Relaxed crystal structures

BiZr15O32 (P1), relaxed in PBE0:
{"group": "P1", "cell": {"a": 8.572, "b": 8.581, "c": 9.566, "alpha": 110.79, "beta": 107.96, "gamma": 105.11}, "sites": [["Bi", "1a", 0.1653, 0.9, 0.0304], ["Zr", "1a", 0.8328, 0.0937, 0.9673], ["Zr", "1a", 0.3774, 0.8827, 0.7156], ["Zr", "1a", 0.6271, 0.1197, 0.2848], ["Zr", "1a", 0.6647, 0.9066, 0.5322], ["Zr", "1a", 0.3339, 0.0927, 0.4694], ["Zr", "1a", 0.8746, 0.8851, 0.2204], ["Zr", "1a", 0.1219, 0.1164, 0.7805], ["Zr", "1a", 0.6673, 0.4094, 0.0334], ["Zr", "1a", 0.337, 0.5851, 0.966], ["Zr", "1a", 0.8701, 0.3774, 0.7131], ["Zr", "1a", 0.1245, 0.6151, 0.2842], ["Zr", "1a", 0.1665, 0.4085, 0.5335], ["Zr", "1a", 0.8332, 0.5914, 0.4668], ["Zr", "1a", 0.3748, 0.3837, 0.2166], ["Zr", "1a", 0.6241, 0.6168, 0.7822], ["O", "1a", 0.6338, 0.3479, 0.2371], ["O", "1a", 0.3676, 0.6523, 0.7623], ["O", "1a", 0.6106, 0.6445, 0.0124], ["O", "1a", 0.3913, 0.355, 0.9878], ["O", "1a", 0.4185, 0.8667, 0.1092], ["O", "1a", 0.5899, 0.1314, 0.8909], ["O", "1a", 0.7639, 0.0577, 0.1453], ["O", "1a", 0.2424, 0.9527, 0.8547], ["O", "1a", 0.1342, 0.3438, 0.7352], ["O", "1a", 0.8641, 0.6518, 0.2633], ["O", "1a", 0.1097, 0.6449, 0.5125], ["O", "1a", 0.8892, 0.3536, 0.4873], ["O", "1a", 0.9104, 0.8686, 0.6078], ["O", "1a", 0.0894, 0.1314, 0.3922], ["O", "1a", 0.2621, 0.0529, 0.6418], ["O", "1a", 0.7401, 0.9489, 0.3604], ["O", "1a", 0.1304, 0.8461, 0.2453], ["O", "1a", 0.8631, 0.1504, 0.7586], ["O", "1a", 0.107, 0.1577, 0.01], ["O", "1a", 0.879, 0.8552, 0.9878], ["O", "1a", 0.9109, 0.3713, 0.1082], ["O", "1a", 0.0906, 0.6167, 0.8836], ["O", "1a", 0.2643, 0.5567, 0.1443], ["O", "1a", 0.7395, 0.4481, 0.8581], ["O", "1a", 0.633, 0.8476, 0.7367], ["O", "1a", 0.3738, 0.1598, 0.2701], ["O", "1a", 0.6089, 0.1448, 0.5122], ["O", "1a", 0.3909, 0.8538, 0.4883], ["O", "1a", 0.4108, 0.3696, 0.6095], ["O", "1a", 0.5886, 0.6297, 0.3922], ["O", "1a", 0.7623, 0.5539, 0.6429], ["O", "1a", 0.239, 0.4468, 0.3589]]}
